Relaxed surfaces of TiPt3 (Pm-3m)

Miller indices refer to the conventional cell with roughly a = 3.9 Å. A slab's termination, or an adsorbate's site, needn't be the most stable one. Unless it was free, the lattice is the bulk crystal's, which may come from another functional.

A (111) slab (21 Pt and 7 Ti atoms), relaxed in r2SCAN:
28
Lattice="5.5449 0 0 2.7725 4.802 0 0 0 28.2822" pbc="T T F"
Pt 1.414 0.816 7.342
Pt 4.131 0.816 7.342
Pt 2.772 3.17 7.342
Ti 5.545 3.201 7.482
Ti 2.772 1.601 9.392
Pt 5.545 1.594 9.641
Pt 4.153 4.005 9.641
Pt 6.937 4.005 9.641
Ti 0 0 11.895
Pt 4.161 2.402 11.892
Pt 6.929 2.402 11.892
Pt 5.545 4.799 11.892
Pt 1.386 0.8 14.141
Pt 4.159 0.8 14.141
Pt 2.772 3.201 14.141
Ti 5.545 3.201 14.141
Ti 2.772 1.601 16.387
Pt 5.545 1.603 16.39
Pt 4.161 4 16.39
Pt 6.929 4 16.39
Pt 2.772 0.007 18.641
Pt 1.392 2.398 18.641
Pt 4.153 2.398 18.641
Ti 0 0 18.89
Ti 5.545 3.201 20.8
Pt 1.359 0.785 20.941
Pt 4.186 0.785 20.941
Pt 2.772 3.233 20.941

A (221) slab (48 Pt and 16 Ti atoms), relaxed in r2SCAN:
64
Lattice="5.5449 0 0 0 16.6347 0 0 0 25.1556" pbc="T T F"
Pt 0 15.575 7.479
Ti 2.772 15.537 7.591
Pt 1.362 13.335 8.011
Pt 4.183 13.335 8.011
Pt 1.437 5.019 8.09
Pt 4.108 5.019 8.09
Pt 2.772 11.038 8.677
Pt 0 2.737 8.756
Ti 2.772 2.896 8.781
Ti 0 11.076 8.802
Pt 1.411 0.506 9.166
Pt 4.134 0.506 9.166
Pt 1.413 8.801 9.278
Pt 4.131 8.801 9.278
Ti 2.772 6.475 9.829
Ti 0 14.703 9.825
Pt 0 6.505 9.95
Pt 2.772 14.808 9.995
Pt 1.376 4.186 10.677
Pt 4.169 4.186 10.677
Pt 1.391 12.484 10.656
Pt 4.154 12.484 10.656
Ti 2.772 10.11 11.091
Ti 0 1.833 11.238
Pt 2.772 1.839 11.226
Pt 0 10.16 11.284
Pt 1.385 7.861 11.921
Pt 4.16 7.861 11.921
Pt 1.383 16.204 11.926
Pt 4.161 16.204 11.926
Ti 0 5.617 12.502
Pt 2.772 5.547 12.584
Pt 0 13.86 12.572
Ti 2.772 13.791 12.653
Pt 1.389 3.203 13.229
Pt 4.156 3.203 13.229
Pt 1.388 11.546 13.234
Pt 4.157 11.546 13.234
Pt 0 0.933 13.93
Ti 2.772 0.94 13.918
Pt 2.772 9.248 13.872
Ti 0 9.297 14.064
Pt 1.382 6.924 14.5
Pt 4.163 6.924 14.5
Pt 1.396 15.221 14.478
Pt 4.149 15.221 14.478
Pt 0 4.6 15.161
Pt 2.772 12.903 15.206
Ti 2.772 4.704 15.331
Ti 0 12.933 15.327
Pt 1.359 10.606 15.878
Pt 4.186 10.606 15.878
Pt 1.362 2.266 15.989
Pt 4.183 2.266 15.989
Pt 2.772 0.035 16.4
Ti 2.772 8.331 16.353
Ti 0 16.512 16.375
Pt 0 8.369 16.479
Pt 1.411 6.073 17.144
Pt 4.134 6.073 17.144
Pt 1.336 14.388 17.065
Pt 4.209 14.388 17.065
Ti 0 3.87 17.564
Pt 2.772 3.832 17.676

A (211) slab (42 Pt and 14 Ti atoms), relaxed in r2SCAN:
56
Lattice="5.5449 0 0 0 13.5822 0 0 0 25.9047" pbc="T T F"
Pt 0 11.322 7.486
Ti 2.772 11.397 7.52
Pt 1.417 0.053 8.188
Pt 4.128 0.053 8.188
Pt 1.416 7 8.326
Pt 4.129 7 8.326
Pt 2.772 9.265 8.684
Pt 2.772 2.242 8.923
Ti 0 9.107 8.875
Ti 0 2.25 9.059
Pt 1.359 4.506 9.681
Pt 4.185 4.506 9.681
Pt 1.388 11.332 9.827
Pt 4.157 11.332 9.827
Ti 2.772 0.072 10.42
Ti 2.772 6.789 10.494
Pt 0 0.01 10.585
Pt 0 6.718 10.602
Pt 1.389 9.039 11.34
Pt 4.156 9.039 11.34
Pt 1.389 2.286 11.36
Pt 4.156 2.286 11.36
Ti 0 4.543 12.034
Pt 2.772 4.539 12.142
Ti 0 11.304 12.167
Pt 2.772 11.298 12.182
Pt 1.386 0 12.952
Pt 4.159 0 12.952
Pt 1.386 6.791 12.952
Pt 4.159 6.791 12.952
Pt 0 2.284 13.723
Ti 2.772 2.278 13.738
Pt 0 9.043 13.763
Ti 2.772 9.039 13.87
Pt 1.384 11.296 14.545
Pt 4.161 11.296 14.545
Pt 1.384 4.544 14.564
Pt 4.161 4.544 14.564
Pt 2.772 6.864 15.303
Pt 2.772 13.573 15.32
Ti 0 6.793 15.41
Ti 0 13.51 15.485
Pt 1.385 2.25 16.078
Pt 4.16 2.25 16.078
Pt 1.413 9.077 16.224
Pt 4.132 9.077 16.224
Ti 2.772 11.333 16.845
Ti 2.772 4.476 17.03
Pt 0 11.34 16.982
Pt 0 4.317 17.221
Pt 1.357 6.582 17.578
Pt 4.188 6.582 17.578
Pt 1.356 13.529 17.717
Pt 4.189 13.529 17.717
Ti 0 2.185 18.385
Pt 2.772 2.261 18.418
